Relaxed structures: amorphous Sn44Al30Si14In12 oxide

A learned potential made each cell by melting and quenching, and DFT then relaxed it at 0 K.

A cell of the glass, with its volume free (Al11In5O66Si5Sn16), relaxed in r2SCAN+rVV10:
103
Lattice="10.8048 0 0 0 10.8048 0 0 0 10.8048" pbc="T T T"
O 5.129 5.478 0.103
Al 4.667 0.015 0.321
O 1.278 3.312 0.342
O 6.462 10.661 0.425
O 3.439 7.399 0.482
Sn 7.965 1.272 0.576
O 9.758 2.404 0.692
Al 1.387 5.144 0.66
O 0.832 7.06 0.699
O 4.241 1.68 0.773
O 6.914 2.939 0.766
O 8.7 8.352 1.017
O 7.785 5.744 1.136
Si 4.173 6.203 1.323
Sn 9.698 6.622 1.283
Sn 2.057 8.859 1.373
O 3.649 9.975 1.392
O 0.191 9.895 1.466
O 2.853 5.289 1.73
O 10.799 4.979 1.852
Al 10.228 3.359 2.134
O 5.012 3.844 2.26
Sn 6.985 4.245 2.281
O 8.547 0.654 2.424
Al 4.202 2.234 2.496
O 5.117 6.633 2.522
Sn 9.326 9.538 2.693
O 8.685 3.487 2.933
O 2.649 2.763 3.072
O 10.151 7.63 3.089
O 2.254 7.919 3.055
O 0.154 2.219 3.226
O 5.272 1.324 3.48
O 7.573 8.942 3.482
In 2.705 4.744 3.925
O 6.796 5.2 4.028
Al 0.876 7.606 4.002
Sn 9.333 1.514 4.224
Al 5.504 6.431 4.204
Al 1.549 2.028 4.375
O 2.082 0.38 4.616
O 9.58 10.398 4.568
O 7.684 2.393 4.94
O 9.754 5.158 4.901
O 4.003 5.988 4.949
O 1.295 6.18 5.002
Si 7.158 8.967 5.004
O 0.777 8.898 5.204
Sn 5.859 1.416 5.303
O 6.249 7.614 5.273
O 2.326 3.264 5.437
Sn 8.049 4.44 5.422
O 6.228 10.203 5.548
O 10.789 2.028 5.669
Si 1.902 10.019 5.684
O 5.421 3.28 6.055
O 3.211 9.121 6.143
Al 10.678 5.916 6.222
O 8.247 8.63 6.247
O 4.166 1.025 6.519
In 2.929 6.929 6.525
O 6.621 5.303 6.751
Sn 3.617 2.979 6.935
In 10.187 9.185 6.971
O 1.116 10.58 7.068
O 6.762 1.38 7.201
O 8.501 3.501 7.223
O 9.041 6.245 7.158
Sn 7.192 7.155 7.297
O 0.615 7.303 7.258
In 4.846 10.012 7.295
O 3.136 4.937 7.421
O 0.253 4.722 7.458
O 9.339 0.446 7.604
Sn 0.265 1.586 7.596
O 5.348 7.949 7.812
Sn 6.593 3.421 7.888
O 1.967 2.639 8.141
Si 7.827 0.661 8.214
Al 1.726 4.436 8.329
O 2.817 7.564 8.531
O 7.164 10.001 8.499
Sn 9.303 4.806 8.615
O 4.83 3.077 8.737
O 10.319 3.001 9.061
O 10.21 8.853 9.104
O 7.741 7.283 9.249
O 7.691 1.802 9.375
O 7.298 4.728 9.368
Sn 0.895 7.398 9.359
O 4.413 10.126 9.441
Sn 4.324 8.134 9.638
O 1.737 5.441 9.744
O 0.545 0.91 9.817
O 9.986 5.949 10.076
O 1.593 9.197 10.237
Sn 7.582 9.105 10.291
Si 0.197 2.382 10.426
Al 6.828 6.184 10.438
Al 10.781 10.081 10.393
O 9.014 10.581 10.517
In 5.005 3.377 10.76
O 5.986 7.864 10.764

A cell of the glass, with its volume free (Al10In4O63Si5Sn16), relaxed in r2SCAN+rVV10:
98
Lattice="10.6489 0 0 0 10.6489 0 0 0 10.6489" pbc="T T T"
O 7.464 3.917 0.076
O 1.805 5.646 0.363
O 7.356 8.347 0.449
O 4.273 2.347 0.457
O 9.718 1.648 0.846
O 8.068 5.848 1.214
O 2.649 10.04 1.223
O 6.838 1.169 1.327
O 4.968 4.879 1.259
Sn 0.319 3.018 1.51
Al 6.733 4.626 1.582
O 3.484 7.048 1.7
O 9.451 8.855 1.835
Sn 3.643 0.985 2.02
Al 1.917 6.037 2.134
Sn 7.873 7.492 2.221
O 4.963 9.656 2.321
O 2.331 2.461 2.473
O 0.711 4.726 2.554
Al 4.546 5.976 2.65
O 1.295 7.643 2.668
Si 6.713 1.855 2.78
O 7.082 3.39 2.808
Sn 3.166 8.673 2.824
O 6.384 6.005 2.948
Al 10.459 8.331 3.189
O 5.183 1.45 3.312
O 3.057 5.139 3.339
O 10.513 2.504 3.486
O 9.431 6.922 3.625
O 2.822 10.548 3.643
O 7.548 0.818 3.811
O 7.287 8.451 3.85
Sn 6.069 10.04 3.911
O 4.525 7.335 3.951
Sn 1.811 3.599 4.08
O 10.545 9.528 4.518
In 9.504 1.281 4.832
Al 9.907 5.734 4.869
In 6.813 6.541 4.936
O 2.335 8.4 4.942
O 0.633 4.673 5.272
Sn 1.731 10.256 5.288
O 8.332 5.08 5.368
O 1.106 1.512 5.522
O 5.231 9.388 5.507
O 3.397 3.186 5.671
Sn 3.684 7.232 5.737
O 10.562 6.856 6.12
O 8.227 2.208 6.179
O 5.311 6.102 6.279
O 8.783 10.352 6.3
Sn 9.723 8.626 6.448
O 3.265 0.257 6.516
O 2.752 5.685 6.48
O 7.865 7.505 6.481
Al 1.001 5.315 7.015
Al 4.55 9.816 7.041
Sn 2.466 2.026 7.067
Sn 8.159 3.973 7.095
Sn 4.38 4.438 7.071
O 0.765 9.581 7.149
O 6.204 3.708 7.194
O 10.087 4.303 7.518
O 3.951 8.181 7.504
In 7.676 0.811 7.707
O 1.82 3.773 7.844
O 5.933 10.238 7.996
Si 7.792 7.185 8.077
O 0.866 1.339 8.177
O 3.965 2.317 8.482
O 1.042 6.197 8.526
O 8.957 8.276 8.473
O 8.119 5.686 8.636
Si 1.028 10.396 8.583
O 6.367 7.589 8.703
O 8.892 2.358 8.758
Al 4.638 7.124 8.798
O 4.236 5.398 8.911
Sn 0.209 3.128 9.014
O 2.57 10.257 8.96
O 6.375 1.866 9.297
Si 4.836 1.644 9.715
O 10.623 10.163 9.739
O 7.961 10.472 9.786
Sn 6.148 9.458 9.919
Si 0.986 6.7 10.012
O 4.459 8.273 10.115
O 1.675 8.114 10.235
O 4.683 0.114 10.298
Al 8.74 5.291 10.344
Al 2.984 9.263 10.326
Sn 9.316 8.925 10.44
O 1.611 2.877 10.533
O 10.098 4.219 10.525
O 10.02 6.901 10.474
Sn 7.999 1.982 10.574
In 3.38 4.24 10.579

A cell of the glass, with its volume free (Al12In4O66Si5Sn16), relaxed in r2SCAN+rVV10:
103
Lattice="10.7865 0 0 0 10.7865 0 0 0 10.7865" pbc="T T T"
In 10.054 5.04 0.131
Al 7.748 7.723 0.139
O 0.885 10.024 0.096
Sn 5.246 0.569 0.29
O 3.104 4.53 0.476
O 1.472 1.661 0.648
O 8.899 9.339 0.696
O 8.257 3.988 0.85
Sn 4.882 8.111 0.876
O 8.793 6.607 0.954
O 6.821 1.672 1.075
O 4.093 2.026 1.135
O 6.821 8.384 1.556
O 4.737 10.023 1.735
Al 8.287 5.293 2.106
Sn 2.883 5.415 2.248
O 4.145 6.971 2.211
O 1.422 6.692 2.32
Sn 2.374 1.557 2.358
O 10.066 4.825 2.385
O 6.57 5.335 2.463
Sn 8.177 9.379 2.663
Al 6.952 1.886 2.817
O 2.381 9.952 2.831
O 2.012 3.456 3.022
O 6.981 0.145 3.247
O 10.081 9.19 3.171
Al 4.038 10.194 3.399
O 5.707 3.075 3.504
Sn 10.673 6.377 3.483
Si 5.669 4.751 3.609
O 0.877 1.12 3.68
O 8.656 6.489 3.66
O 3.81 1.169 3.768
O 8.197 2.579 3.758
O 4.067 4.914 3.765
Sn 0.909 9.748 4.191
O 7.479 8.822 4.501
Sn 0.82 2.978 4.615
O 4.972 9.458 4.706
Al 4.715 2.312 4.789
O 0.729 5.034 4.875
O 0.689 7.674 4.88
O 6.245 5.37 5.04
Al 6.627 10.381 5.077
Sn 7.532 6.971 5.232
Si 8.487 2.159 5.277
O 8.467 0.45 5.394
O 5.896 1.211 5.374
O 9.996 2.551 5.518
O 2.547 9.731 5.571
O 3.421 6.963 5.946
Al 3.957 8.674 5.951
O 0.178 10.498 6.019
O 1.862 2.187 6.172
O 4.44 3.413 6.197
Sn 1.541 6.292 6.214
O 7.588 2.856 6.49
O 8.786 6.161 6.559
O 6.139 7.455 6.62
Si 9.399 10.5 6.59
O 8.994 8.926 6.744
In 4.839 5.531 6.751
Sn 1.947 0.257 7.03
O 6.719 10.38 7.001
Al 3.091 2.91 7.288
O 2.204 4.658 7.289
O 3.758 1.149 7.404
In 5.974 1.542 7.488
O 4.43 9.015 7.626
O 10.2 3.705 7.666
O 9.357 0.671 7.841
Sn 8.368 4.418 7.758
O 0.67 7.1 7.775
O 6.456 5.036 8.089
Sn 9.478 7.461 8.055
Sn 6.367 8.826 8.102
O 2.107 9.553 8.371
O 1.165 1.141 8.831
O 4.019 5.772 8.806
Sn 10.103 2.198 8.973
O 3.261 3.142 9.081
O 9.062 5.817 9.141
O 8.161 2.932 9.212
O 7.865 8.21 9.166
Al 3.725 9.555 9.15
O 10.24 8.892 9.347
Sn 2.096 4.801 9.383
O 5.726 1.828 9.561
Al 5.591 5.52 9.576
In 1.384 8.086 9.722
O 5.512 9.696 9.865
O 0.486 3.613 10.029
O 3.307 0.201 10.16
Si 1.72 0.574 10.295
O 3.387 8.251 10.315
O 9.665 0.815 10.414
O 1.058 6.194 10.353
O 6.081 6.971 10.424
Si 10.01 10.047 10.521
Al 4.169 3.227 10.614
O 5.7 4.111 10.607
Al 7.157 3.021 10.665

A cell of the glass, with its volume free (Al10In4O63Si5Sn16), relaxed in r2SCAN+rVV10:
98
Lattice="10.6569 0 0 0 10.6569 0 0 0 10.6569" pbc="T T T"
Sn 6.32 7.155 0.017
Al 5.057 3.795 0.1
O 6.662 9.179 0.23
O 6.738 3.452 0.371
O 9.27 9.293 0.462
O 6.987 0.939 0.949
O 0.605 2.531 0.905
O 4.191 10.22 0.918
Si 9.915 3.508 1.005
In 9.506 6.496 0.971
O 4.713 7.542 1.189
O 4.07 3.18 1.338
O 2.259 8.543 1.392
Si 7.245 2.499 1.541
O 7.445 6.444 1.643
Si 3.884 8.817 1.686
Sn 0.382 9.532 1.665
Sn 2.502 2.159 1.79
O 8.835 2.565 1.765
O 2.399 5.801 1.788
Sn 7.747 9.906 1.812
O 10.226 4.819 1.873
O 10.405 7.737 2.381
O 1.695 0.254 2.545
O 9.435 10.246 2.849
O 6.504 2.856 2.908
O 6.757 8.411 3.036
Si 6.924 6.758 3.164
Al 2.016 5.214 3.328
O 4.175 9.213 3.301
O 2.007 3.429 3.377
O 6.852 0.175 3.502
O 5.588 6.003 3.514
O 3.657 1.407 3.611
Al 2.923 10.443 3.814
Al 5.876 9.497 4.23
Sn 5.719 1.82 4.34
O 8.013 6.488 4.342
In 9.956 7.045 4.282
O 0.779 5.737 4.522
O 3.179 5.62 4.708
Al 4.873 5.187 4.842
O 4.629 3.435 4.949
In 8.867 10.36 4.898
O 5.047 0.09 5.246
O 9.389 1.627 5.16
Sn 2.733 2.654 5.173
O 10.309 8.83 5.231
O 8.427 4.154 5.34
O 2.478 9.893 5.402
O 7.179 9.158 5.508
O 1.205 1.546 5.566
O 6.912 2.006 5.909
Si 8.379 2.663 5.897
O 5.969 5.603 6.194
Al 7.741 5.4 6.292
Sn 1.825 5.74 6.314
O 2.159 3.858 6.703
Sn 0.956 9.286 6.685
Al 0.046 1.744 6.85
O 4.753 8.6 6.834
O 2.118 7.618 6.854
Sn 3.929 10.527 6.889
O 3.625 1.826 6.958
O 8.278 6.947 7.038
O 10.225 0.054 7.222
O 10.648 5.61 7.155
Sn 6.806 8.334 7.262
O 9.207 2.669 7.35
O 3.749 5.818 7.567
Al 3.677 7.548 7.851
O 7.478 4.505 8.019
O 2.308 10.031 7.984
Sn 5.534 5.081 8.206
O 10.412 8.459 8.254
O 0.965 2.122 8.382
Sn 2.768 3 8.536
Sn 9.749 6.59 8.549
O 7.662 9.725 8.453
O 5.838 7.237 8.643
O 4.741 10.473 8.799
O 7.02 1.848 8.856
Al 8.387 2.943 8.958
O 4.697 3.374 9.01
Sn 9.593 10.038 9.169
O 3.106 7.801 9.512
Sn 6.418 0.249 9.699
O 9.518 1.293 9.725
O 2.245 4.55 9.689
O 8.297 6.81 9.913
Al 0.654 1.541 10.041
In 2.904 10.044 9.976
O 9.401 3.867 10.144
O 0.361 6.666 10.179
O 2.541 1.595 10.294
O 5.254 5.485 10.258
O 0.793 10.367 10.418
Sn 2.304 6.294 10.598

A cell of the glass, with its volume free (Al11In5O64Si5Sn15), relaxed in r2SCAN+rVV10:
100
Lattice="10.6243 0 0 0 10.6243 0 0 0 10.6243" pbc="T T T"
O 3.893 3.637 0.28
O 2.113 1.796 0.4
O 5.029 1.047 0.496
O 10.453 0.911 0.619
O 6.925 2.67 0.566
Sn 9.864 7.457 0.599
O 5.662 8.578 0.746
O 2.154 9.615 0.716
O 8.341 8.705 0.839
Sn 8.337 4.066 0.99
O 6.514 5.144 1.129
Sn 4.153 9.873 1.227
In 2.611 6.703 1.426
O 9.439 5.677 1.523
O 7.871 0.462 1.618
Al 3.389 2.437 1.554
Sn 1.337 0.55 1.911
Al 6.277 1.512 1.88
O 9.3 2.878 2.156
O 4.172 5.612 2.196
Si 5.377 4.629 2.257
Sn 7.115 9.027 2.324
O 3.271 0.72 2.394
O 5.028 2.995 2.414
O 10.504 7.795 2.509
O 3.701 8.244 2.515
O 2.04 2.881 2.709
O 1.462 5.43 2.689
O 5.635 10.388 2.651
Al 8.903 1.374 3.028
O 7.065 7.202 3.024
O 10.388 10.562 2.952
Sn 10.289 5.914 3.487
O 7.052 1.767 3.558
Si 1.961 4.151 3.681
O 6.212 4.857 3.693
Al 0.241 8.945 3.846
O 1.944 9.28 3.975
Si 3.274 8.371 4.11
O 7.898 9.663 4.138
Si 7.196 6.139 4.213
O 8.6 5.331 4.251
O 9.625 1.85 4.57
O 3.26 4.306 4.571
In 5.933 -0.001 4.732
O 0.644 4.312 4.72
O 3.02 6.949 4.788
O 0.048 7.256 4.917
In 6.049 3.15 4.953
O 4.484 9.057 5.056
O 4.728 1.6 5.346
O 10.316 9.584 5.388
O 6.819 6.689 5.659
Al 3.642 5.591 5.774
Al 8.572 9.612 5.864
Si 9.046 1.973 6.012
O 5.128 4.544 6.211
O 7.513 2.372 6.28
O 1.598 2.015 6.488
O 6.987 10.137 6.469
O 2.684 10.277 6.46
Al 10.453 7.438 6.652
O 9.317 0.538 6.812
Sn 0.875 4.002 6.772
Sn 0.73 10.587 6.766
Sn 3.538 1.437 6.911
O 4.369 6.87 7.025
O 9.733 3.053 7.067
O 2.519 5.048 7.086
O 8.858 8.23 7.059
Sn 4.001 8.827 7.161
Sn 6.148 5.8 7.364
O 10.422 5.775 7.362
O 0.953 8.524 7.516
O 7.811 4.705 7.725
O 4.868 0.006 7.752
Al 6.591 0.285 7.985
Al 8.25 2.955 8.338
O 3.846 2.613 8.44
O 6.726 1.953 8.607
Al 9.189 5.415 8.573
O 6.49 7.374 8.64
O 1.225 0.336 8.694
Al 8.054 8.219 8.65
O 1.127 3.707 8.881
O 3.401 8.836 9.044
In 3.118 4.665 9.106
O 5.427 4.799 9.08
O 7.548 9.893 9.099
O 9.232 1.615 9.215
O 8.897 6.861 9.497
Sn 1.492 8.939 9.485
Sn 0.616 1.978 9.711
O 9.035 4.068 9.724
Sn 5.349 2.765 9.836
O 10.115 9.15 9.861
O 3.506 6.389 10.208
In 5.525 6.648 10.435
Sn 8.838 0.017 10.494
O 1.093 7.161 10.574

A cell of the glass, with its volume free (Al10In4O63Si5Sn16), relaxed in r2SCAN+rVV10:
98
Lattice="10.5696 0 0 0 10.5696 0 0 0 10.5696" pbc="T T T"
O 0.657 0.801 0.011
Si 2.298 0.472 0.306
Sn 7.055 10.044 0.302
O 3.109 1.782 0.568
O 8.724 9.017 0.621
O 1.668 4.865 0.727
O 2.929 7.605 0.678
Sn 7.664 2.904 0.988
O 9.792 3.121 1.052
Al 4.26 2.872 1.191
Sn 10.47 9.824 1.248
Al 10.541 4.743 1.298
Sn 3.474 5.694 1.295
O 5.831 2.155 1.59
O 9.723 6.254 1.591
O 1.992 10.066 1.579
O 7.343 4.691 1.72
O 5.232 6.394 1.792
Al 2.103 8.221 2.199
O 6.507 10.054 2.24
O 3.819 4.009 2.464
Si 6.494 5.741 2.548
O 0.33 8.306 2.539
O 9.846 0.377 2.767
O 2.343 6.463 2.841
O 7.474 7.022 2.82
O 8.023 2.189 2.873
Al 9.433 7.285 3.016
O 0.264 4.269 3.083
Sn 10.102 2.351 3.155
Al 6.871 8.656 3.365
Sn 6.255 1.202 3.478
O 1.402 1.821 3.622
O 8.645 8.756 3.643
O 2.832 8.986 3.586
O 4.254 1.458 3.768
O 6.053 5.157 4.022
Sn 1.532 5.401 4.283
Sn 2.468 0.365 4.363
O 5.407 8.323 4.353
In 4.562 3.611 4.45
O 10.109 6.415 4.562
Sn 9.304 10.275 4.684
O 7.034 10.308 4.795
Al 3.645 8.245 4.973
O 9.348 1.738 5.125
O 6.324 2.507 5.118
O 2.634 3.924 5.075
O 8.331 4.483 5.244
O 0.634 9.974 5.34
O 2.554 6.775 5.483
O 3.586 9.912 5.634
Al 6.608 5.415 5.736
Si 9.605 5.359 5.731
O 0.404 4.484 5.942
O 7.219 7.075 5.952
O 4.916 5.063 6.248
Sn 6.112 8.961 6.199
Sn 7.971 2.688 6.334
O 8.885 9.121 6.309
O 2.414 1.388 6.378
O 4.432 7.954 6.711
Sn 1.766 3.147 6.763
O 9.235 5.958 7.183
Sn 3.583 6.245 7.198
Al 8.422 7.606 7.222
Sn 0.106 9.439 7.298
O 7.031 4.469 7.372
O 5.335 10.459 7.391
O 7.481 1.271 7.636
In 3.244 10.469 7.597
O 10.284 0.667 7.834
O 2.961 4.398 7.824
O 9.22 3.259 7.925
O 1.896 8.913 7.872
O 6.933 8.375 8.029
O 5.021 2.374 8.122
Si 6.018 1.088 8.265
O 9.669 8.104 8.387
O 1.112 2.867 8.694
Al 8.492 4.782 8.658
Sn 5.505 4.178 8.798
O 5.22 6.258 8.786
O 2.415 6.692 8.817
Si 6.401 7.339 9.221
Sn 9.964 1.875 9.3
In 1.471 4.866 9.279
O 7.739 6.392 9.338
O 7.288 3.744 9.741
Al 2.225 8.291 9.662
O 2.978 10.075 9.735
O 5.91 0.625 9.806
O 9.989 5.132 9.763
In 9.561 7.211 10.276
O 6.104 8.316 10.447
O 0.642 8.525 10.409
O 4.376 4.198 10.495
O 8.423 1.174 10.561
